Relaxed structures: P42/mnm TaO2(110) on P63/mmc Li3P(0001)

3 cells of TaO2(110) on 4 of Li3P(0001), with [1-10] along [1-100]; the film is strained by +4.5% and −1.4% in the plane and +0.3% along its normal. The learned potential PET-MAD placed the film on the substrate, for up to three pairs of terminations. DFT then relaxed up to 6 Å on each side of the interface, with the rest of the substrate held and the rest of the film rigid, and the same atoms of each slab alone.

The interface (72 Li, 48 O, 24 P and 24 Ta atoms), relaxed in r2SCAN+rVV10:
168
Lattice="0 7.3111 0 -8.4421 0 0 0 0 50.4" pbc="T T F"
Li -6.33 1.22 7.331
Li -2.109 1.22 7.331
Li -8.441 4.876 7.331
Li -4.22 4.876 7.331
P -4.222 2.437 8.465
P -0.001 2.437 8.465
P -6.332 6.093 8.465
P -2.111 6.093 8.465
Li -4.221 0 8.579
Li 0 0 8.579
Li -6.332 3.655 8.579
Li -2.111 3.655 8.579
Li -6.333 1.218 9.754
Li -2.112 1.218 9.754
Li -4.223 4.874 9.754
Li -0.002 4.874 9.754
Li -4.223 2.437 10.99
Li -0.002 2.437 10.99
Li -6.334 6.093 10.99
Li -2.113 6.093 10.99
Li -4.221 0 12.228
Li 0 0 12.228
P -6.332 1.219 12.228
P -2.111 1.219 12.228
Li -6.332 3.656 12.228
Li -2.111 3.656 12.228
P -4.221 4.874 12.228
P 0 4.874 12.228
Li -4.221 2.437 13.48
Li 0 2.437 13.48
Li -6.332 6.093 13.48
Li -2.111 6.093 13.48
Li -6.332 1.219 14.744
Li -2.111 1.219 14.744
Li -4.221 4.874 14.744
Li 0 4.874 14.744
Li -4.221 0 15.995
Li 0 0 15.995
P -4.221 2.437 15.995
P 0 2.437 15.995
Li -6.332 3.656 15.995
Li -2.111 3.656 15.995
P -6.332 6.093 15.995
P -2.111 6.093 15.995
Li -6.332 1.219 17.246
Li -2.111 1.219 17.246
Li -4.221 4.874 17.246
Li 0 4.874 17.246
Li -4.221 2.437 18.511
Li 0 2.437 18.511
Li -6.332 6.093 18.511
Li -2.111 6.093 18.511
Li -4.221 0 19.762
Li 0 0 19.762
P -6.332 1.219 19.762
P -2.111 1.219 19.762
Li -6.332 3.656 19.762
Li -2.111 3.656 19.762
P -4.221 4.874 19.762
P 0 4.874 19.762
Li -4.221 2.437 21.013
Li 0 2.437 21.013
Li -6.332 6.093 21.013
Li -2.111 6.093 21.013
Li -6.332 1.219 22.278
Li -2.111 1.219 22.278
Li -4.221 4.874 22.278
Li 0 4.874 22.278
P -8.44 2.442 23.457
P -4.217 2.465 23.483
Li -2.105 3.656 23.538
Li -4.218 0.016 23.572
Li -6.334 3.658 23.555
P -2.109 6.081 23.634
Li -8.44 7.305 23.583
P -6.33 6.08 23.663
Li -6.265 1.288 24.68
Li -2.157 1.275 24.679
Li -4.21 4.927 24.749
Li -0.014 4.73 24.897
Li -0.001 2.109 25.907
Li -4.199 2.298 26.023
Li -1.679 6.449 26.26
Li -6.798 6.488 26.271
P -2.106 1.438 27.067
P -6.318 1.481 27.065
Li -4.244 0.024 27.3
Li -6.222 3.979 27.749
Li -2.225 3.934 27.866
P -0.033 5.181 27.942
Li -0.005 0.357 28.022
Li -0.005 2.691 28.359
P -4.208 5.121 28.795
Li -4.298 2.214 28.856
Li -2.32 6.872 28.994
Li -6.236 6.933 29.105
O -8.341 1.328 29.745
O -3.028 1.273 29.973
O -5.557 1.223 30.055
O -7.013 3.654 30.847
Ta -0.211 5.069 30.823
O -6.961 6.23 30.795
O -1.365 3.369 30.926
O -1.457 6.649 30.934
Ta -1.446 1.364 31.003
Ta -7.013 1.789 31.086
Ta -2.841 4.948 31.146
Ta -5.415 5.004 31.128
O -4.239 3.292 31.379
O -4.205 6.606 31.519
Ta -4.22 1.248 31.639
O -8.396 1.355 32.442
O -5.933 1.378 32.633
O -2.493 1.359 32.62
O -0.024 5.001 32.855
O -5.574 4.943 33.099
O -2.779 4.96 33.154
Ta -7.104 4.97 34.503
Ta -1.25 4.968 34.52
Ta -8.406 1.317 34.558
Ta -5.499 1.312 34.58
Ta -2.906 1.321 34.568
O -7.049 2.843 34.57
O -1.336 2.821 34.573
O -4.196 2.957 34.638
Ta -4.225 4.972 34.634
O -4.196 6.974 34.643
O -7.039 7.114 34.559
O -1.338 7.134 34.556
O -8.416 4.971 36.063
O -5.602 4.971 36.063
O -2.788 4.971 36.063
O -8.415 1.316 36.554
O -5.601 1.316 36.554
O -2.787 1.316 36.554
Ta -7.007 1.315 38.017
Ta -4.193 1.315 38.017
Ta -1.379 1.315 38.017
O -7.008 3.386 38.123
O -4.194 3.386 38.123
O -1.38 3.386 38.123
Ta -8.416 4.972 38.078
Ta -5.602 4.972 38.078
Ta -2.788 4.972 38.078
O -7.011 6.559 38.123
O -4.197 6.559 38.123
O -1.383 6.559 38.123
O -8.416 1.315 39.58
O -5.602 1.315 39.58
O -2.788 1.315 39.58
O -8.413 4.969 40.218
O -5.599 4.969 40.218
O -2.785 4.969 40.218
Ta -8.406 1.315 41.422
Ta -5.592 1.315 41.422
Ta -2.778 1.315 41.422
Ta -7.004 4.969 41.699
Ta -4.19 4.969 41.699
Ta -1.376 4.969 41.699
O -7.006 2.807 41.803
O -4.192 2.807 41.803
O -1.378 2.807 41.803
O -7.005 7.133 41.795
O -4.191 7.133 41.795
O -1.377 7.133 41.795
O -8.412 4.981 42.973
O -5.598 4.981 42.973
O -2.784 4.981 42.973

The strained slab of P42/mnm TaO2(110) alone (48 O and 24 Ta atoms), relaxed in r2SCAN+rVV10:
72
Lattice="0 7.3111 0 -8.4421 0 0 0 0 26.88" pbc="T T F"
O -8.33 1.464 6.799
O -2.957 1.452 7.026
O -5.498 1.549 7.116
O -6.947 3.964 7.827
O -6.938 6.458 7.932
Ta -1.401 1.505 7.963
O -1.381 3.545 8.033
O -1.331 6.671 7.993
Ta -6.973 1.055 8.056
Ta -0.084 5.077 8.209
Ta -5.349 5.096 8.317
Ta -2.771 5.13 8.374
O -4.198 6.759 8.488
O -4.146 3.473 8.571
Ta -4.176 1.503 8.661
O -8.365 1.437 9.511
O -2.44 1.439 9.63
O -5.886 1.405 9.663
O -8.361 5.103 10.056
O -5.531 5.087 10.242
O -2.761 5.145 10.308
Ta -8.407 1.452 11.599
Ta -5.437 1.455 11.645
Ta -2.846 1.456 11.631
O -7.007 2.949 11.649
O -1.302 2.99 11.647
O -4.163 3.112 11.749
Ta -7.052 5.098 11.661
Ta -1.222 5.118 11.684
O -4.165 7.117 11.737
O -1.3 7.232 11.663
O -7.011 7.265 11.658
Ta -4.184 5.11 11.787
O -8.377 5.112 13.182
O -5.562 5.112 13.182
O -2.748 5.112 13.182
O -8.376 1.456 13.672
O -5.562 1.456 13.672
O -2.748 1.456 13.672
Ta -6.968 1.455 15.136
Ta -4.154 1.455 15.136
Ta -1.34 1.455 15.136
O -6.969 3.526 15.241
O -4.155 3.526 15.241
O -1.341 3.526 15.241
Ta -8.377 5.112 15.197
Ta -5.563 5.112 15.197
Ta -2.749 5.112 15.197
O -6.972 6.699 15.241
O -4.158 6.699 15.241
O -1.344 6.699 15.241
O -8.377 1.455 16.699
O -5.563 1.455 16.699
O -2.749 1.455 16.699
O -8.374 5.11 17.337
O -5.56 5.11 17.337
O -2.746 5.11 17.337
Ta -8.367 1.455 18.54
Ta -5.553 1.455 18.54
Ta -2.739 1.455 18.54
Ta -6.965 5.109 18.818
Ta -4.151 5.109 18.818
Ta -1.337 5.109 18.818
O -6.967 2.948 18.921
O -4.153 2.948 18.921
O -1.339 2.948 18.921
O -6.966 7.273 18.914
O -4.152 7.273 18.914
O -1.338 7.273 18.914
O -8.373 5.121 20.092
O -5.559 5.121 20.092
O -2.745 5.121 20.092
